Relaxed structures: I4/mcm Mo5Ge3(110) on R-3m Bi(01-12)

2 cells of Mo5Ge3(110) on 3 of Bi(01-12), with [001] along [01-1-1]; the film is strained by −2.4% and −3.3% in the plane and +2.4% along its normal. The learned potential PET-MAD placed the film on the substrate, for up to three pairs of terminations. DFT then relaxed up to 6 Å on each side of the interface, with the rest of the substrate held and the rest of the film rigid, and the same atoms of each slab alone.

The interface (24 Bi, 24 Ge and 40 Mo atoms), relaxed in r2SCAN+rVV10:
88
Lattice="0 4.7916 0 -13.5711 0 0 0 0 38.4" pbc="T T F"
Bi -9.057 3.027 6.64
Bi -4.533 3.027 6.64
Bi -0.009 3.027 6.64
Bi -11.318 0.256 6.703
Bi -6.794 0.256 6.703
Bi -2.271 0.256 6.703
Bi -9.055 2.61 9.717
Bi -4.531 2.61 9.717
Bi -0.007 2.61 9.717
Bi -11.317 0.551 9.754
Bi -6.793 0.551 9.754
Bi -2.27 0.551 9.754
Bi -8.992 2.921 12.841
Bi -2.271 0.21 12.879
Bi -6.778 0.156 13.032
Bi -4.503 2.947 12.967
Bi -0.028 2.97 12.994
Bi -11.28 0.122 13.074
Bi -3.627 1.412 15.965
Bi -8.34 1.214 16.107
Bi -1.502 3.62 16.126
Bi -10.455 3.72 16.084
Bi -12.383 1.407 17.198
Bi -5.557 3.84 17.199
Mo -10.122 0.32 18.712
Ge -2.047 0.361 18.663
Mo -3.346 2.686 18.706
Ge -8.819 2.771 18.663
Mo -7.488 0.407 18.818
Mo -0.711 2.791 18.837
Mo -13.263 0.294 19.746
Mo -4.418 0.342 19.689
Mo -11.206 2.743 19.685
Mo -6.47 2.698 19.738
Ge -11.122 0.341 21.11
Mo -2.041 1.531 21.145
Mo -8.817 1.559 21.14
Ge -4.338 2.734 21.109
Mo -8.821 3.933 21.14
Mo -2.036 3.949 21.141
Ge -6.506 0.321 21.167
Ge -13.292 2.711 21.174
Mo -13.242 0.317 22.502
Mo -4.389 0.334 22.491
Mo -11.172 2.73 22.484
Mo -6.457 2.716 22.504
Ge -2.037 0.332 23.539
Ge -8.823 2.733 23.538
Mo -10.142 0.334 23.589
Mo -7.519 0.333 23.599
Mo -3.357 2.727 23.592
Mo -0.735 2.726 23.601
Ge -12.22 1.532 24.692
Ge -5.436 1.532 24.684
Ge -12.221 3.928 24.684
Ge -5.435 3.928 24.692
Ge -8.826 0.334 25.846
Mo -3.353 0.333 25.784
Mo -0.733 0.333 25.785
Mo -10.138 2.729 25.784
Mo -7.518 2.729 25.785
Ge -2.041 2.73 25.846
Mo -11.19 0.333 26.831
Mo -6.465 0.333 26.834
Mo -13.251 2.729 26.834
Mo -4.404 2.728 26.831
Ge -13.302 0.334 28.218
Ge -4.349 0.333 28.217
Mo -8.827 1.519 28.235
Mo -2.042 1.545 28.233
Ge -11.134 2.729 28.217
Ge -6.517 2.73 28.218
Mo -8.827 3.941 28.233
Mo -2.042 3.915 28.235
Mo -11.154 0.332 29.621
Mo -6.496 0.331 29.62
Mo -13.281 2.727 29.62
Mo -4.368 2.728 29.621
Mo -3.385 0.331 30.594
Mo -0.691 0.329 30.596
Mo -10.17 2.727 30.594
Mo -7.476 2.724 30.596
Ge -8.823 0.332 30.787
Ge -2.038 2.727 30.787
Ge -12.221 1.532 31.794
Ge -5.426 1.533 31.79
Ge -12.211 3.929 31.79
Ge -5.436 3.928 31.794

The strained slab of I4/mcm Mo5Ge3(110) alone (24 Ge and 40 Mo atoms), relaxed in r2SCAN+rVV10:
64
Lattice="0 4.7916 0 -13.5711 0 0 0 0 26.88" pbc="T T F"
Ge -2.009 0.357 6.686
Ge -8.799 2.752 6.686
Mo -10.045 0.356 7.09
Mo -7.556 0.357 7.091
Mo -3.25 2.752 7.091
Mo -0.76 2.753 7.09
Mo -13.182 0.357 7.951
Mo -4.405 0.357 7.952
Mo -11.195 2.753 7.951
Mo -6.401 2.753 7.952
Mo -2.009 1.535 9.34
Mo -8.797 1.575 9.34
Mo -8.796 3.931 9.339
Mo -2.009 3.971 9.34
Ge -11.094 0.357 9.397
Ge -6.497 0.358 9.393
Ge -13.282 2.754 9.396
Ge -4.309 2.753 9.393
Mo -13.222 0.358 10.719
Mo -4.37 0.357 10.716
Mo -11.155 2.753 10.719
Mo -6.436 2.754 10.716
Mo -10.101 0.357 11.832
Mo -7.49 0.356 11.828
Ge -2.01 0.357 11.757
Ge -8.795 2.753 11.757
Mo -3.317 2.753 11.829
Mo -0.705 2.752 11.831
Ge -12.189 1.555 12.925
Ge -5.404 1.555 12.917
Ge -12.19 3.951 12.917
Ge -5.403 3.951 12.925
Mo -3.321 0.356 14.016
Mo -0.701 0.356 14.018
Mo -10.107 2.752 14.016
Mo -7.486 2.752 14.018
Ge -8.794 0.357 14.078
Ge -2.009 2.753 14.078
Mo -11.158 0.356 15.064
Mo -6.433 0.356 15.066
Mo -13.219 2.752 15.066
Mo -4.372 2.751 15.064
Ge -4.317 0.356 16.45
Ge -11.103 2.752 16.45
Ge -13.271 0.357 16.451
Mo -8.795 1.542 16.467
Mo -2.01 1.568 16.466
Ge -6.485 2.753 16.451
Mo -2.01 3.938 16.467
Mo -8.795 3.964 16.466
Mo -11.122 0.355 17.853
Mo -6.464 0.354 17.853
Mo -13.249 2.75 17.853
Mo -4.337 2.751 17.853
Mo -3.353 0.354 18.826
Mo -0.659 0.352 18.829
Mo -10.138 2.75 18.826
Mo -7.445 2.747 18.829
Ge -8.791 0.355 19.019
Ge -2.006 2.75 19.019
Ge -12.19 1.555 20.026
Ge -5.394 1.556 20.023
Ge -12.18 3.952 20.023
Ge -5.404 3.951 20.026

The interface (24 Bi, 24 Ge and 40 Mo atoms), relaxed in r2SCAN+rVV10:
88
Lattice="0 4.7916 0 -13.5711 0 0 0 0 40.32" pbc="T T F"
Bi -11.318 0.256 7.447
Bi -6.794 0.256 7.447
Bi -2.271 0.256 7.447
Bi -9.057 3.027 7.384
Bi -4.533 3.027 7.384
Bi -0.009 3.027 7.384
Bi -11.317 0.551 10.497
Bi -6.793 0.551 10.497
Bi -2.27 0.551 10.497
Bi -9.055 2.61 10.46
Bi -4.531 2.61 10.46
Bi -0.007 2.61 10.46
Bi -11.289 0.198 13.698
Bi -8.948 3.041 13.672
Bi -4.539 3.002 13.693
Bi -2.162 0.242 13.773
Bi -6.71 0.293 13.985
Bi -13.542 2.947 13.969
Bi -10.299 1.938 16.299
Bi -3.664 4.474 16.458
Bi -8.099 0.009 17.437
Bi -5.664 2.094 17.402
Bi -12.504 4.62 17.449
Bi -1.214 2.358 17.489
Ge -9.32 2.607 18.923
Ge -2.482 0.198 18.957
Ge -12.645 1.446 19.909
Ge -5.87 3.83 19.913
Mo -7.255 1.396 19.954
Mo -0.451 3.771 19.989
Mo -4.538 1.423 20.076
Mo -11.324 3.844 20.085
Mo -10.306 1.391 21.029
Mo -1.464 1.497 20.998
Mo -3.523 3.777 21.026
Mo -8.261 3.887 20.976
Mo -5.874 0.237 22.404
Mo -12.655 0.263 22.402
Ge -3.565 1.423 22.441
Ge -8.166 1.456 22.388
Mo -12.655 2.635 22.412
Mo -5.872 2.656 22.395
Ge -10.348 3.82 22.441
Ge -1.382 3.859 22.404
Mo -10.294 1.433 23.776
Mo -1.441 1.448 23.762
Mo -8.225 3.844 23.757
Mo -3.514 3.827 23.772
Ge -12.664 1.444 24.806
Ge -5.879 3.84 24.806
Mo -7.189 1.445 24.867
Mo -4.566 1.441 24.865
Mo -11.351 3.837 24.865
Mo -0.403 3.841 24.867
Ge -9.273 0.248 25.96
Ge -2.486 0.248 25.968
Ge -9.272 2.644 25.968
Ge -2.487 2.644 25.96
Mo -11.355 1.445 27.06
Ge -5.878 1.446 27.121
Mo -0.404 1.445 27.059
Ge -12.663 3.842 27.121
Mo -7.19 3.841 27.059
Mo -4.569 3.841 27.06
Mo -8.245 1.447 28.11
Mo -3.512 1.444 28.114
Mo -10.298 3.84 28.114
Mo -1.46 3.843 28.11
Mo -12.662 0.23 29.529
Mo -5.881 0.266 29.525
Ge -10.36 1.412 29.471
Ge -1.393 1.481 29.471
Mo -5.877 2.626 29.529
Mo -12.666 2.661 29.525
Ge -3.575 3.808 29.471
Ge -8.179 3.877 29.471
Mo -3.517 1.358 30.898
Mo -8.234 1.531 30.898
Mo -10.302 3.753 30.898
Mo -1.449 3.926 30.898
Mo -11.289 1.416 31.829
Mo -0.457 1.459 31.829
Mo -4.503 3.812 31.829
Mo -7.243 3.855 31.829
Ge -5.874 1.438 32.09
Ge -12.66 3.834 32.09
Ge -9.264 0.242 32.935
Ge -2.478 2.638 32.935

The strained slab of I4/mcm Mo5Ge3(110) alone (24 Ge and 40 Mo atoms), relaxed in r2SCAN+rVV10:
64
Lattice="0 4.7916 0 -13.5711 0 0 0 0 28" pbc="T T F"
Ge -2.463 0.258 7.009
Ge -9.248 2.654 7.008
Ge -12.641 1.456 7.827
Ge -5.856 3.851 7.827
Mo -4.482 1.441 8.13
Mo -7.229 1.47 8.131
Mo -11.268 3.837 8.13
Mo -0.444 3.866 8.131
Mo -10.257 1.355 9.041
Mo -1.454 1.558 9.04
Mo -3.472 3.75 9.04
Mo -8.24 3.954 9.04
Mo -5.855 0.236 10.415
Mo -12.643 0.281 10.415
Mo -12.641 2.631 10.415
Mo -5.857 2.677 10.415
Ge -3.555 1.417 10.478
Ge -8.157 1.495 10.479
Ge -10.34 3.813 10.478
Ge -1.371 3.891 10.479
Mo -10.289 1.442 11.806
Mo -1.424 1.47 11.807
Mo -3.503 3.838 11.806
Mo -8.21 3.866 11.807
Ge -12.643 1.457 12.843
Ge -5.857 3.853 12.843
Mo -7.167 1.458 12.904
Mo -4.544 1.453 12.902
Mo -11.33 3.849 12.902
Mo -0.382 3.853 12.904
Ge -9.251 0.261 13.996
Ge -2.465 0.261 14.004
Ge -9.25 2.656 14.004
Ge -2.465 2.656 13.996
Mo -11.333 1.458 15.097
Mo -0.383 1.458 15.096
Mo -7.168 3.853 15.096
Mo -4.548 3.854 15.097
Ge -5.856 1.458 15.158
Ge -12.641 3.854 15.158
Mo -8.224 1.459 16.147
Mo -1.438 3.855 16.147
Mo -3.491 1.456 16.15
Mo -10.276 3.852 16.15
Ge -10.338 1.425 17.508
Ge -1.372 1.494 17.508
Ge -3.553 3.821 17.508
Ge -8.157 3.89 17.508
Mo -12.64 0.243 17.565
Mo -5.859 0.278 17.562
Mo -5.855 2.639 17.565
Mo -12.645 2.674 17.562
Mo -3.495 1.37 18.934
Mo -8.212 1.543 18.935
Mo -10.281 3.766 18.934
Mo -1.427 3.939 18.935
Mo -11.267 1.429 19.866
Mo -0.435 1.472 19.866
Mo -4.482 3.825 19.866
Mo -7.221 3.868 19.866
Ge -5.853 1.451 20.127
Ge -12.638 3.847 20.127
Ge -9.242 0.255 20.972
Ge -2.457 2.651 20.972

The interface (24 Bi, 24 Ge and 40 Mo atoms), relaxed in r2SCAN+rVV10:
88
Lattice="0 4.7916 0 -13.5711 0 0 0 0 40.32" pbc="T T F"
Bi -9.057 3.027 7.421
Bi -4.533 3.027 7.421
Bi -0.009 3.027 7.421
Bi -11.318 0.256 7.483
Bi -6.794 0.256 7.483
Bi -2.271 0.256 7.483
Bi -11.317 0.551 10.534
Bi -6.793 0.551 10.534
Bi -2.27 0.551 10.534
Bi -9.055 2.61 10.497
Bi -4.531 2.61 10.497
Bi -0.007 2.61 10.497
Bi -9.048 2.913 13.74
Bi -4.495 2.977 13.744
Bi -0.03 2.976 13.745
Bi -11.284 0.151 13.778
Bi -6.812 0.151 13.78
Bi -2.262 0.202 13.851
Bi -11.39 0.321 16.998
Bi -6.673 0.318 17
Bi -13.465 2.687 16.984
Bi -4.597 2.684 16.981
Bi -2.245 0.161 18.303
Bi -9.03 2.504 18.294
Ge -12.339 0.606 19.722
Ge -5.721 0.606 19.722
Ge -12.503 3.006 19.706
Ge -5.557 3.006 19.705
Ge -2.245 1.926 20.735
Ge -9.03 4.32 20.745
Mo -10.353 1.897 20.84
Mo -7.708 1.897 20.84
Mo -3.569 4.293 20.849
Mo -0.92 4.293 20.849
Mo -13.479 1.843 21.874
Mo -4.582 1.843 21.874
Mo -11.364 4.237 21.884
Mo -6.696 4.237 21.883
Mo -2.245 0.658 23.228
Mo -9.03 3.053 23.23
Mo -9.03 0.632 23.261
Ge -11.334 1.833 23.266
Ge -6.727 1.833 23.265
Mo -2.245 3.027 23.261
Ge -13.513 4.232 23.27
Ge -4.548 4.232 23.27
Mo -13.452 1.835 24.654
Mo -4.61 1.834 24.655
Mo -11.396 4.229 24.657
Mo -6.666 4.23 24.656
Mo -10.341 1.835 25.724
Mo -7.718 1.831 25.722
Ge -2.246 1.834 25.663
Ge -9.032 4.23 25.663
Mo -3.556 4.231 25.724
Mo -0.933 4.227 25.722
Ge -12.425 0.638 26.817
Ge -5.639 0.638 26.824
Ge -12.425 3.034 26.824
Ge -5.64 3.034 26.817
Mo -3.553 1.835 27.92
Mo -0.94 1.836 27.919
Mo -10.338 4.231 27.92
Mo -7.725 4.231 27.919
Ge -9.03 1.837 27.96
Ge -2.245 4.233 27.96
Mo -11.389 1.835 28.974
Mo -6.673 1.836 28.976
Mo -13.458 4.232 28.976
Mo -4.604 4.231 28.974
Ge -13.503 1.837 30.32
Ge -4.558 1.835 30.321
Ge -11.344 4.231 30.321
Ge -6.717 4.232 30.32
Mo -2.247 0.622 30.382
Mo -9.033 0.656 30.38
Mo -9.033 3.018 30.382
Mo -2.247 3.052 30.38
Mo -11.367 1.836 31.73
Mo -6.688 1.835 31.731
Mo -13.473 4.23 31.731
Mo -4.582 4.232 31.73
Mo -3.502 1.835 32.596
Mo -0.981 1.835 32.597
Mo -10.288 4.231 32.596
Mo -7.767 4.231 32.597
Ge -9.025 1.834 32.884
Ge -2.239 4.23 32.884

The strained slab of I4/mcm Mo5Ge3(110) alone (24 Ge and 40 Mo atoms), relaxed in r2SCAN+rVV10:
64
Lattice="0 4.7916 0 -13.5711 0 0 0 0 26.88" pbc="T T F"
Ge -12.426 0.63 6.869
Ge -5.638 0.63 6.87
Ge -12.423 3.026 6.87
Ge -5.641 3.026 6.869
Ge -2.247 1.827 7.804
Ge -9.032 4.223 7.804
Mo -10.341 1.827 8.053
Mo -7.723 1.827 8.053
Mo -3.555 4.223 8.053
Mo -0.937 4.223 8.053
Mo -13.473 1.828 9.037
Mo -4.591 1.828 9.037
Mo -11.376 4.224 9.037
Mo -6.688 4.224 9.037
Mo -9.032 0.605 10.382
Mo -2.247 0.655 10.382
Ge -11.326 1.828 10.421
Ge -6.738 1.828 10.42
Mo -2.247 3.001 10.382
Mo -9.032 3.051 10.382
Ge -13.524 4.224 10.42
Ge -4.54 4.224 10.421
Mo -13.453 1.828 11.779
Mo -4.613 1.828 11.779
Mo -11.398 4.224 11.779
Mo -6.667 4.224 11.779
Ge -2.248 1.829 12.805
Ge -9.033 4.224 12.805
Mo -10.343 1.829 12.865
Mo -7.72 1.825 12.864
Mo -3.558 4.225 12.865
Mo -0.935 4.221 12.864
Ge -12.427 0.632 13.958
Ge -5.641 0.632 13.966
Ge -12.426 3.028 13.966
Ge -5.642 3.028 13.958
Ge -9.032 1.831 15.101
Mo -3.554 1.829 15.062
Mo -0.942 1.83 15.061
Mo -10.34 4.225 15.062
Mo -7.727 4.226 15.061
Ge -2.247 4.227 15.101
Mo -11.391 1.829 16.115
Mo -6.674 1.83 16.117
Mo -13.46 4.226 16.117
Mo -4.606 4.225 16.115
Mo -9.034 0.65 17.521
Mo -2.249 0.617 17.523
Ge -13.505 1.831 17.462
Ge -4.56 1.829 17.462
Mo -9.034 3.012 17.523
Mo -2.249 3.046 17.521
Ge -11.345 4.225 17.462
Ge -6.719 4.227 17.462
Mo -11.369 1.83 18.871
Mo -6.689 1.829 18.872
Mo -13.475 4.224 18.872
Mo -4.584 4.226 18.871
Mo -3.504 1.829 19.737
Mo -0.983 1.829 19.739
Mo -10.289 4.225 19.737
Mo -7.769 4.225 19.739
Ge -9.026 1.829 20.025
Ge -2.241 4.224 20.025
